Relaxed surfaces of Zr5CTe3 (Pnma)

Miller indices refer to the conventional cell with roughly a = 20.4 Å, b = 3.7 Å, c = 13.0 Å. A slab's termination, or an adsorbate's site, needn't be the most stable one. Unless it was free, the lattice is the bulk crystal's, which may come from another functional.

A (412) slab (16 C, 48 Te and 80 Zr atoms), relaxed in r2SCAN:
144
Lattice="14.7627 0 0 7.4875 24.289 0 0 0 25.733" pbc="T T F"
Te 19.99 17.333 7.377
Te 16.509 13.059 7.544
Te 10.075 16.039 7.576
Te 20.535 21.909 7.723
Te 8.298 6.808 7.874
Zr 18.655 14.947 8.03
C 15.05 1.805 8.107
Te 3.143 5.059 8.104
Zr 7.128 15.202 8.345
Zr 7.285 12.201 8.459
C 5.553 13.624 8.453
Zr 7.552 24.038 8.553
Te 10.795 2.8 8.716
Zr 13.497 13.264 8.73
Zr 2.173 2.38 8.799
Zr 4.206 11.809 8.767
Zr 17.825 21.665 8.769
Zr 11.756 0.007 8.893
Zr 5.726 6.272 8.89
Zr 15.517 15.501 8.887
Te 9.896 10.835 8.962
Zr 17.466 18.085 8.992
Zr 5.234 3.296 9.114
Zr 8.138 3.983 9.102
Te 4.32 8.886 9.09
Zr 7.204 9.305 9.083
Te 14.528 18.232 9.128
Zr 9.908 13.736 9.209
C 7.09 2.115 9.543
Zr 13.648 2.358 9.531
Zr 12.394 15.891 9.467
Te 15.104 22.51 9.491
Te 10.238 23.889 9.598
Zr 5.631 0.373 9.838
Zr 8.898 0.864 9.851
C 13.492 0.224 10.31
C 11.911 13.825 10.26
Te 14.665 11.186 10.387
Zr 16.754 13.299 10.591
Zr 5.379 13.716 10.748
Te 18.16 15.92 10.679
Te 18.976 19.826 10.689
Zr 20.584 22.331 10.924
C 3.772 12.009 11.016
Te 8.101 15.169 11.048
Te 15.791 3.484 11.187
Zr 11.754 11.718 11.194
Zr 16.005 20.017 11.176
Te 6.871 5.223 11.32
Zr 5.613 10.724 11.305
Zr 3.9 4.731 11.363
Zr 17.273 10.093 11.35
Zr 8.407 12.084 11.423
Zr 17.48 22.656 11.471
Zr 0.607 0.494 11.584
Zr 13.822 14.027 11.555
Zr 15.393 16.706 11.585
Zr 3.514 1.733 11.715
Zr 5.32 7.713 11.662
Zr 6.577 2.309 11.833
Te 2.41 7.194 11.817
Te 8.102 9.026 11.807
Zr 12.037 0.609 11.999
C 5.295 0.383 12.14
Zr 10.72 14.332 12.19
Te 12.516 16.733 12.253
Te 13.25 20.717 12.342
Te 8.42 21.957 12.274
Zr 11.235 22.963 12.434
Zr 14.569 23.369 12.398
Te 9.252 1.272 12.704
C 19.345 22.799 12.825
C 10.18 12.192 12.908
Te 12.786 9.43 13.029
Zr 14.956 11.621 13.335
Zr 18.291 12.027 13.299
Te 16.275 14.273 13.391
Te 6.343 13.033 13.459
Te 17.01 18.258 13.48
Zr 18.805 20.659 13.543
C 16.742 10.318 13.593
Zr 10.001 10.093 13.734
Te 13.935 1.675 13.926
Te 4.865 3.508 13.916
Zr 15.461 8.393 13.9
Zr 3.761 8.969 14.018
Zr 1.955 2.989 14.071
Zr 6.668 10.208 14.149
Zr 14.132 18.285 14.148
Zr 15.703 20.964 14.178
Zr 12.046 12.335 14.262
Zr 21.118 22.907 14.31
Zr 4.764 0.609 14.383
Te 15.167 5.479 14.413
Zr 3.376 5.971 14.37
Zr 9.149 24.267 14.428
Te 6.247 7.218 14.546
Zr 17.771 23.273 14.539
Zr 13.52 14.974 14.557
Te 6.661 19.822 14.685
C 10.991 22.982 14.717
Zr 8.942 12.66 14.809
Te 10.549 15.165 15.044
Zr 9.384 21.274 14.985
Te 11.365 19.071 15.054
Zr 12.772 21.692 15.142
Te 14.86 23.804 15.346
C 8.545 10.478 15.423
C 17.614 21.165 15.473
Zr 13.14 9.838 15.882
Zr 16.407 10.329 15.895
Te 4.524 11.102 16.135
Zr 8.39 8.344 16.202
C 14.948 8.587 16.19
Te 14.421 12.481 16.242
Zr 17.132 19.1 16.266
Zr 19.618 21.254 16.524
Zr 14.834 1.396 16.65
Te 2.955 1.816 16.643
Zr 13.9 6.719 16.631
Zr 16.804 7.405 16.619
Te 14.998 16.759 16.605
Zr 12.06 16.906 16.741
Zr 1.549 4.429 16.843
Zr 10.282 10.695 16.84
Zr 14.008 19.489 16.846
Te 19.629 24.155 16.77
Zr 5.102 8.322 16.934
Te 11.243 7.902 17.017
Zr 11.7 13.325 16.964
Zr 16.028 21.727 17.003
Zr 10.557 23.182 16.966
Zr 7.21 10.953 17.18
C 9.21 21.366 17.28
Zr 7.478 22.79 17.274
Zr 7.635 19.789 17.388
Te 4.133 5.643 17.629
C 6.988 8.897 17.626
Zr 10.87 20.043 17.703
Te 13.74 3.893 17.859
Te 8.991 13.082 18.01
Te 19.45 18.952 18.157
Te 13.016 21.932 18.189
Te 9.536 17.657 18.356
